Relaxed point defects in Mn5Fe5Ga2 (C2/m)

Each is one defect in a periodic cell, named by the atoms that it adds and removes. Nearby atoms may have rearranged, and its site needn't be the most stable one. Unless it was free, the lattice is the bulk crystal's, which may come from another functional.

One Mn vacancy (Fe30Ga12Mn29, net moment 131.5 μB), relaxed in r2SCAN:
71
Lattice="1.8912 5.771 7.2149 -1.8912 5.771 -7.2149 -7.4948 0 14.4364" pbc="T T T"
Ga -1.897 5.771 -3.676
Mn -3.77 5.771 -1.863
Mn -1.838 3.848 -1.848
Mn -1.838 7.694 -1.848
Fe -1.891 1.934 0.03
Fe -3.732 3.865 -0.049
Fe -1.928 5.771 -0.007
Fe -3.732 7.677 -0.049
Fe -1.891 9.608 0.03
Fe -0.033 1.943 1.839
Mn -1.866 3.873 1.794
Mn -3.804 5.771 1.814
Fe -0.032 5.771 1.842
Mn -1.866 7.669 1.794
Fe -0.033 9.599 1.839
Fe -1.852 1.931 3.57
Ga -3.68 3.844 3.593
Ga -0.07 3.867 3.622
Ga -5.716 5.771 3.612
Fe -1.876 5.771 3.622
Ga -3.68 7.698 3.593
Ga -0.07 7.675 3.622
Fe -1.852 9.611 3.57
Fe -3.723 1.921 5.341
Fe -3.723 9.621 5.341
Mn -5.616 3.844 5.397
Mn -1.885 3.846 5.41
Mn -7.534 5.771 5.384
Fe -3.728 5.771 5.353
Mn 0.086 5.771 5.439
Mn -5.616 7.698 5.397
Mn -1.885 7.696 5.41
Mn -3.754 3.847 7.196
Fe -5.708 5.771 7.232
Fe -1.817 5.771 7.182
Mn -3.754 7.695 7.196
Mn -9.266 5.771 7.3
Fe -3.774 1.925 9.043
Mn -1.896 3.844 9.013
Mn -5.621 3.852 8.977
Fe -3.791 5.771 9.037
Mn 0.07 5.771 8.995
Mn -5.621 7.69 8.977
Mn -1.896 7.698 9.013
Fe -3.774 9.617 9.043
Ga -7.449 3.87 10.743
Ga -7.449 7.672 10.743
Fe -5.613 1.936 10.795
Ga -3.82 3.849 10.807
Fe -5.653 5.771 10.762
Ga -1.774 5.771 10.77
Ga -3.82 7.693 10.807
Fe -5.613 9.606 10.795
Fe -7.452 1.925 12.578
Mn -5.662 3.874 12.578
Fe -7.489 5.771 12.575
Mn -3.699 5.771 12.596
Mn -5.662 7.668 12.578
Fe -7.452 9.617 12.578
Fe -5.602 1.93 14.408
Mn -7.491 3.861 14.424
Fe -3.797 3.852 14.435
Fe -5.594 5.771 14.4
Mn -1.857 5.771 14.404
Mn -7.491 7.681 14.424
Fe -3.797 7.69 14.435
Fe -5.602 9.612 14.408
Mn -3.707 5.771 16.221
Mn -5.662 3.852 16.251
Mn -5.662 7.689 16.251
Ga -5.527 5.771 18.014

One Fe vacancy (Fe29Ga12Mn30, net moment 132.8 μB), relaxed in r2SCAN:
71
Lattice="1.8912 5.771 7.2149 -1.8912 5.771 -7.2149 -7.4948 0 14.4364" pbc="T T T"
Ga -1.953 5.779 -3.611
Mn -1.853 3.862 -1.836
Mn -3.791 5.806 -1.816
Mn -1.856 7.695 -1.818
Fe -3.713 3.838 -0.029
Mn -0.015 3.847 -0.015
Mn -5.624 5.771 0.019
Fe -1.926 5.78 0.033
Fe -3.73 7.695 0.008
Mn 0.001 7.695 0.015
Fe -0.009 1.924 1.808
Mn -1.847 3.812 1.819
Mn -3.786 5.756 1.839
Fe -0.025 5.763 1.847
Mn -1.847 7.695 1.822
Fe -0.025 9.626 1.847
Ga -3.685 3.839 3.614
Ga -0.062 3.839 3.604
Fe -1.874 5.744 3.609
Ga -5.711 5.754 3.63
Ga -3.67 7.695 3.594
Ga -0.078 7.695 3.625
Fe -1.874 9.646 3.609
Fe -3.739 1.924 5.41
Mn -5.592 3.836 5.42
Mn -1.9 3.812 5.399
Mn -7.537 5.763 5.416
Fe -3.722 5.763 5.371
Mn 0.039 5.756 5.379
Mn -5.588 7.695 5.384
Mn -1.9 7.695 5.396
Fe -3.722 9.626 5.371
Fe -7.48 3.845 7.205
Mn -3.733 3.847 7.233
Fe -0.035 3.838 7.248
Fe -5.653 5.773 7.235
Fe -1.821 5.78 7.185
Mn 1.876 5.771 7.2
Fe -7.451 7.695 7.18
Mn -3.749 7.695 7.203
Fe -0.017 7.695 7.211
Mn -5.597 3.855 9.024
Mn -7.541 5.782 9.02
Mn 0.044 5.806 9.034
Mn -5.592 7.695 9.03
Mn -1.891 7.695 9.036
Fe -3.767 1.924 9.084
Mn -1.895 3.862 9.054
Fe -3.768 5.783 9.063
Fe -3.768 9.606 9.063
Fe -5.621 1.924 10.827
Ga -7.423 3.864 10.809
Ga -3.82 3.864 10.845
Fe -5.621 5.774 10.827
Ga -1.794 5.779 10.829
Ga -7.428 7.695 10.806
Ga -3.814 7.695 10.848
Fe -5.621 9.615 10.827
Fe -7.475 1.924 12.57
Mn -5.646 3.855 12.631
Fe -7.474 5.783 12.591
Mn -3.701 5.782 12.635
Mn -5.65 7.695 12.625
Fe -7.474 9.606 12.591
Fe -3.762 3.845 14.45
Fe -5.589 5.773 14.42
Fe -3.791 7.695 14.475
Mn -5.65 3.836 16.235
Mn -3.705 5.763 16.239
Mn -5.654 7.695 16.271
Ga -5.531 5.754 18.024

One Ga vacancy (Fe30Ga11Mn30, net moment 136.2 μB), relaxed in r2SCAN:
71
Lattice="1.8912 5.771 7.2149 -1.8912 5.771 -7.2149 -7.4948 0 14.4364" pbc="T T T"
Mn -1.895 5.771 -7.192
Mn -3.729 5.771 -1.855
Mn -1.842 3.874 -1.841
Mn -1.842 7.668 -1.841
Fe -3.72 3.855 -0.022
Mn -0.013 3.854 -0.003
Mn -5.619 5.771 -0.016
Fe -1.922 5.771 0.007
Fe -3.72 7.687 -0.022
Mn -0.013 7.688 -0.003
Fe -0.02 1.954 1.841
Mn -1.853 3.853 1.809
Mn -3.798 5.771 1.824
Fe -0.028 5.771 1.846
Mn -1.853 7.688 1.809
Fe -0.02 9.588 1.841
Fe -1.866 1.92 3.583
Ga -0.071 3.849 3.622
Ga -3.681 3.851 3.601
Ga -5.721 5.771 3.629
Fe -1.877 5.771 3.619
Ga -3.681 7.691 3.601
Ga -0.071 7.693 3.622
Fe -1.866 9.622 3.583
Fe -3.72 1.927 5.365
Mn -1.892 3.839 5.416
Mn -5.605 3.851 5.404
Mn -7.547 5.771 5.418
Fe -3.728 5.771 5.376
Mn 0.053 5.771 5.394
Mn -5.605 7.691 5.404
Mn -1.892 7.703 5.416
Fe -3.72 9.615 5.365
Fe -7.482 3.845 7.206
Mn -3.75 3.85 7.22
Fe -0.024 3.84 7.239
Fe -1.818 5.771 7.198
Fe -7.482 7.697 7.206
Mn -3.75 7.692 7.22
Fe -0.024 7.702 7.239
Fe -5.689 5.771 7.257
Mn -5.617 3.85 9.03
Mn -1.9 3.848 9.036
Mn 0.094 5.771 9.038
Mn -5.617 7.692 9.03
Mn -1.9 7.694 9.036
Fe -3.778 1.924 9.068
Mn -7.608 5.771 9.078
Fe -3.772 5.771 9.068
Fe -3.778 9.618 9.068
Fe -5.635 1.932 10.827
Ga -3.826 3.846 10.84
Ga -7.476 3.872 10.811
Fe -5.653 5.771 10.833
Ga -1.765 5.771 10.804
Ga -7.476 7.67 10.811
Ga -3.826 7.696 10.84
Fe -5.635 9.61 10.827
Fe -7.471 1.921 12.588
Mn -5.656 3.853 12.629
Fe -7.474 5.771 12.598
Mn -3.69 5.771 12.601
Mn -5.656 7.689 12.629
Fe -7.471 9.62 12.588
Fe -3.765 3.847 14.448
Fe -5.56 5.771 14.405
Fe -3.765 7.695 14.448
Mn -5.646 3.859 16.247
Mn -3.7 5.771 16.231
Mn -5.646 7.683 16.247
Ga -5.529 5.771 18.022
